Relaxed point defects in Ca2TeSe (R-3m)

Each is one defect in a periodic cell, named by the atoms that it adds and removes. Nearby atoms may have rearranged, and its site needn't be the most stable one. Unless it was free, the lattice is the bulk crystal's, which may come from another functional.

Ca in place of one Te atom (Ca25Se12Te11, charge +4), relaxed in r2SCAN+rVV10:
48
Lattice="-8.6549 2.4984 -7.0943 -2.1637 -8.7446 -7.0943 -10.8186 1.2492 7.0943" pbc="T T T"
Se -10.8 -3.805 -10.649
Ca -10.798 -6.288 -8.951
Ca -6.511 -6.229 -9.027
Ca -8.6 -2.522 -8.982
Ca -12.99 -2.515 -8.888
Ca -3.397 -8.015 -7.683
Te -12.966 -5.017 -7.057
Te -8.629 -5.046 -7.129
Te -15.11 -1.225 -7.083
Te -10.687 -1.114 -7.132
Te -17.398 -5.036 -7.02
Ca -15.122 -3.704 -5.253
Ca -10.748 -3.72 -5.296
Ca -12.916 0.074 -5.258
Ca -8.644 -7.494 -5.193
Ca -6.591 -3.812 -5.237
Ca -19.291 -3.698 -4.992
Ca -8.599 -0.189 -5.028
Ca -4.561 -7.352 -4.71
Se -4.481 -2.661 -3.694
Se -12.924 -2.298 -3.688
Se -15.051 1.238 -3.588
Se -6.473 1.221 -3.565
Se -10.743 1.274 -3.58
Se -10.806 -6.283 -3.497
Se -8.677 -2.57 -3.494
Se -17.193 -2.491 -3.493
Se -6.626 -6.208 -3.403
Se -14.938 -6.351 -3.312
Ca -12.725 -4.561 -2.266
Ca -2.402 -1.658 -2.306
Ca -17.116 2.382 -2.027
Ca -6.491 -1.298 -1.895
Ca -15.079 -1.209 -1.882
Ca -8.675 -5.009 -1.798
Ca -10.777 -1.209 -1.848
Ca -13.003 2.456 -1.782
Te -15.028 -3.93 -0.017
Te -10.873 -3.89 0.037
Te -17.325 0.023 -0.006
Te -8.583 -0.042 0.013
Te -4.094 0.014 -0.043
Te -12.953 -0.045 0.069
Ca -12.948 -2.587 1.865
Ca -8.607 -2.526 1.879
Ca -15.179 1.19 1.864
Ca -10.736 1.203 1.894
Se -10.766 -1.269 3.577

Ca in place of one Te atom (Ca25Se12Te11, charge +3, atomic moments summing to 0.2 μB), relaxed in r2SCAN+rVV10:
48
Lattice="-8.6549 2.4984 -7.0943 -2.1637 -8.7446 -7.0943 -10.8186 1.2492 7.0943" pbc="T T T"
Se -10.801 -3.779 -10.624
Ca -10.797 -6.288 -8.96
Ca -6.493 -6.243 -9.041
Ca -8.601 -2.527 -8.994
Ca -12.992 -2.518 -8.905
Ca -3.314 -8.09 -7.633
Te -8.622 -5.052 -7.136
Te -12.967 -5.019 -7.066
Te -10.723 -1.156 -7.137
Te -17.353 -5.019 -7.04
Ca -6.572 -3.803 -5.257
Ca -15.129 -3.711 -5.255
Ca -10.743 -3.719 -5.3
Ca -8.635 -7.508 -5.203
Ca -12.939 0.07 -5.247
Ca -19.416 -3.765 -5.114
Ca -8.597 -0.05 -5.141
Ca -4.509 -7.383 -4.739
Se -4.464 -2.649 -3.696
Se -12.934 -2.324 -3.683
Se -8.663 -2.509 -3.553
Se -6.457 1.217 -3.556
Se -15.1 1.252 -3.562
Se -10.785 -6.261 -3.54
Se -17.25 -2.523 -3.547
Se -10.779 1.26 -3.55
Se -6.6 -6.215 -3.437
Se -14.947 -6.359 -3.339
Ca -2.382 -1.655 -2.285
Ca -12.724 -4.6 -2.244
Ca -6.492 -1.286 -1.916
Ca -15.112 -1.23 -1.903
Ca -10.767 -1.21 -1.873
Ca -17.208 2.441 -1.946
Ca -8.66 -4.984 -1.842
Ca -13.009 2.455 -1.801
Te -15.022 -3.939 -0.033
Te -10.832 -3.834 0.01
Te -6.459 -3.721 -0.001
Te -12.958 -0.051 0.043
Te -17.304 -0.009 -0.018
Te -8.582 -0.04 0.005
Te -4.102 0 -0.046
Ca -12.947 -2.589 1.846
Ca -15.169 1.202 1.849
Ca -8.61 -2.523 1.882
Ca -10.74 1.204 1.88
Se -10.775 -1.279 3.548

Ca in place of one Te atom (Ca25Se12Te11, charge +1, atomic moments summing to 0.3 μB), relaxed in r2SCAN+rVV10:
48
Lattice="-8.6549 2.4984 -7.0943 -2.1637 -8.7446 -7.0943 -10.8186 1.2492 7.0943" pbc="T T T"
Se -10.8 -3.696 -10.532
Ca -10.794 -6.274 -8.988
Ca -6.459 -6.261 -9.034
Ca -8.599 -2.502 -8.991
Ca -12.96 -2.479 -8.907
Ca -3.112 -8.266 -7.367
Te -17.377 -4.996 -7.071
Te -12.969 -5.008 -7.084
Te -8.61 -5.038 -7.144
Te -15.12 -1.235 -7.091
Te -10.728 -1.118 -7.122
Ca -6.523 -3.79 -5.268
Ca -10.735 -3.697 -5.299
Ca -8.595 -7.523 -5.227
Ca -15.163 -3.756 -5.241
Ca -12.955 0.051 -5.211
Ca -8.591 0.057 -5.152
Ca -19.54 -3.81 -5.14
Ca -4.431 -7.41 -4.73
Se -10.713 -6.217 -3.661
Se -4.414 -2.605 -3.673
Se -12.954 -2.404 -3.662
Se -17.282 -2.53 -3.554
Se -8.632 -2.482 -3.564
Se -15.15 1.248 -3.552
Se -15.063 -6.307 -3.485
Se -10.844 1.226 -3.472
Se -6.429 1.208 -3.512
Se -6.561 -6.205 -3.444
Ca -2.279 -1.532 -2.286
Ca -12.779 -4.789 -2.248
Ca -8.664 -4.979 -1.88
Ca -15.13 -1.262 -1.898
Ca -10.784 -1.258 -1.882
Ca -6.459 -1.269 -1.905
Ca -17.366 2.536 -1.93
Ca -13.043 2.461 -1.814
Te -15.02 -3.959 -0.031
Te -10.848 -3.854 -0.026
Te -12.966 -0.051 0.026
Te -17.288 0.004 -0.014
Te -8.594 -0.034 -0.007
Te -4.094 -0.01 -0.031
Ca -12.953 -2.589 1.842
Ca -8.636 -2.541 1.872
Ca -15.144 1.244 1.856
Ca -10.758 1.217 1.891
Se -10.785 -1.333 3.453

Te in place of one Ca atom (Ca49Se25Te26, charge +2), relaxed in r2SCAN+rVV10:
100
Lattice="-10.8186 -6.2461 7.0943 0 12.4922 7.0943 -10.8186 6.2461 -7.0943" pbc="T T T"
Te -10.817 6.249 -7.084
Se -12.934 5.028 -3.504
Se -8.699 5.028 -3.505
Se -10.817 8.694 -3.506
Ca -17.318 2.495 -1.897
Ca -13.021 2.466 -1.941
Ca -8.614 2.467 -1.943
Ca -4.314 2.495 -1.896
Ca -15.195 6.231 -1.941
Ca -6.441 6.231 -1.94
Ca -12.991 10.047 -1.942
Ca -8.646 10.047 -1.94
Ca -10.816 13.757 -1.896
Te -10.816 6.247 -1.75
Te -10.818 3.845 -0.114
Te -12.898 7.448 -0.112
Te -8.736 7.449 -0.111
Te -17.313 -0.002 0.004
Te -12.957 0.029 -0.002
Te -8.679 0.032 -0.004
Te -4.322 -0.002 0.005
Te -19.475 3.748 0.004
Te -2.16 3.749 0.006
Te -15.132 3.756 -0.022
Te -6.499 3.755 -0.022
Te -17.272 7.504 -0.003
Te -4.364 7.504 -0.002
Te -15.132 11.21 -0.003
Te -10.817 11.235 -0.022
Te -6.503 11.211 -0.002
Te -8.653 14.998 0.006
Ca -19.475 1.251 1.877
Ca -15.147 1.255 1.873
Ca -6.49 1.253 1.874
Ca -2.159 1.252 1.877
Ca -17.305 4.996 1.873
Ca -13.02 4.975 1.929
Ca -8.614 4.975 1.927
Ca -4.328 4.997 1.875
Ca -10.817 8.792 1.927
Ca -12.98 12.493 1.874
Ca -8.656 12.495 1.875
Ca -10.816 16.246 1.877
Ca -10.816 1.169 1.958
Ca -15.218 8.791 1.958
Ca -6.418 8.789 1.96
Se -15.139 -1.254 3.526
Se -6.497 -1.255 3.527
Se -17.312 2.499 3.535
Se -12.968 2.497 3.527
Se -8.667 2.499 3.528
Se -4.324 2.497 3.533
Se -10.817 6.247 3.497
Se -19.476 6.257 3.526
Se -15.141 6.265 3.526
Se -6.494 6.264 3.525
Se -2.158 6.261 3.527
Se -12.991 9.984 3.527
Se -8.643 9.985 3.525
Se -15.155 13.741 3.526
Se -10.819 13.747 3.533
Se -6.477 13.74 3.527
Se -10.817 -1.268 3.562
Se -17.327 10.007 3.562
Se -4.308 10.006 3.562
Ca -10.819 -3.769 5.207
Ca -12.991 -0.008 5.209
Ca -8.643 -0.007 5.208
Ca -15.149 3.748 5.195
Ca -6.484 3.748 5.193
Ca -10.818 3.755 5.202
Ca -17.323 7.493 5.209
Ca -12.976 7.493 5.201
Ca -8.657 7.495 5.198
Ca -4.313 7.492 5.209
Ca -19.495 11.257 5.206
Ca -15.147 11.26 5.208
Ca -10.816 11.251 5.194
Ca -6.488 11.259 5.209
Ca -2.14 11.259 5.206
Te -10.816 1.258 7.074
Te -12.982 4.998 7.078
Te -8.653 4.998 7.076
Te -15.138 8.743 7.074
Te -10.817 8.746 7.076
Te -6.497 8.744 7.075
Te -2.163 8.753 7.1
Ca -10.819 -1.207 8.951
Ca -12.973 2.51 8.971
Ca -8.661 2.509 8.973
Ca -15.131 6.25 8.971
Ca -10.818 6.247 8.981
Ca -6.501 6.25 8.971
Ca -17.272 9.973 8.95
Ca -12.976 9.985 8.972
Ca -8.658 9.986 8.971
Ca -4.364 9.974 8.951
Se -10.817 3.747 10.632
Se -12.983 7.499 10.633
Se -8.652 7.499 10.633

One Ca vacancy (Ca49Se25Te25, charge -2), relaxed in r2SCAN+rVV10:
99
Lattice="-10.8186 -6.2461 7.0943 0 12.4922 7.0943 -10.8186 6.2461 -7.0943" pbc="T T T"
Se -13.078 4.943 -3.601
Se -8.552 4.943 -3.602
Se -10.815 8.861 -3.603
Ca -17.304 2.503 -1.894
Ca -4.326 2.503 -1.893
Ca -12.945 2.576 -1.884
Ca -8.683 2.577 -1.883
Ca -15.061 6.241 -1.884
Ca -6.569 6.239 -1.884
Ca -12.929 9.932 -1.883
Ca -8.701 9.931 -1.884
Ca -10.815 13.743 -1.892
Te -17.319 0.014 -0.002
Te -12.987 0.008 -0.001
Te -8.644 0.008 0.001
Te -4.31 0.015 -0.001
Te -19.466 3.735 -0.002
Te -15.158 3.741 0.01
Te -6.471 3.74 0.011
Te -2.163 3.734 -0.002
Te -10.815 3.761 0.009
Te -17.307 7.489 -0.001
Te -12.97 7.493 0.01
Te -8.66 7.493 0.011
Te -4.324 7.491 -0.001
Te -15.134 11.25 0.001
Te -6.495 11.249 -0.001
Te -10.815 11.265 0.011
Te -12.961 15 -0.001
Te -8.667 15 -0.001
Ca -12.949 5.017 1.838
Ca -8.68 5.015 1.839
Ca -10.816 8.714 1.838
Ca -15.153 1.247 1.898
Ca -6.477 1.248 1.899
Ca -10.816 1.293 1.871
Ca -17.316 4.994 1.898
Ca -4.314 4.995 1.896
Ca -15.109 8.726 1.872
Ca -6.522 8.727 1.872
Ca -12.977 12.506 1.899
Ca -8.651 12.506 1.897
Ca -19.528 1.218 1.985
Ca -2.101 1.218 1.988
Ca -10.815 16.312 1.989
Se -10.815 -1.247 3.546
Se -17.308 2.5 3.549
Se -4.322 2.501 3.548
Se -17.307 9.997 3.546
Se -4.323 9.997 3.546
Se -10.814 13.747 3.548
Se -15.132 -1.247 3.551
Se -6.498 -1.247 3.551
Se -12.992 2.502 3.56
Se -8.639 2.502 3.561
Se -15.149 6.237 3.56
Se -10.814 6.249 3.576
Se -6.481 6.238 3.561
Se -19.466 6.259 3.551
Se -2.165 6.258 3.551
Se -12.973 10.007 3.561
Se -8.658 10.008 3.561
Se -15.148 13.736 3.551
Se -6.482 13.736 3.551
Ca -10.814 -3.745 5.218
Ca -12.987 -0.005 5.207
Ca -8.644 -0.005 5.207
Ca -15.158 3.742 5.205
Ca -10.816 3.747 5.193
Ca -6.472 3.741 5.206
Ca -17.318 7.495 5.208
Ca -12.982 7.5 5.193
Ca -8.647 7.501 5.194
Ca -4.312 7.496 5.208
Ca -19.471 11.247 5.218
Ca -2.159 11.247 5.218
Ca -15.146 11.257 5.207
Ca -10.816 11.264 5.206
Ca -6.484 11.257 5.208
Te -10.815 -6.243 7.094
Te -10.815 1.261 7.089
Te -12.983 4.998 7.099
Te -8.648 4.998 7.099
Te -15.136 8.744 7.089
Te -6.494 8.744 7.089
Te -10.815 8.752 7.099
Ca -10.815 -1.244 8.98
Ca -12.988 2.49 8.988
Ca -8.642 2.49 8.988
Ca -15.157 6.247 8.988
Ca -10.816 6.249 8.986
Ca -6.474 6.247 8.988
Ca -17.304 9.996 8.98
Ca -12.984 10.01 8.987
Ca -8.646 10.01 8.988
Ca -4.326 9.996 8.98
Se -10.815 3.755 10.636
Se -12.975 7.497 10.636
Se -8.656 7.496 10.636
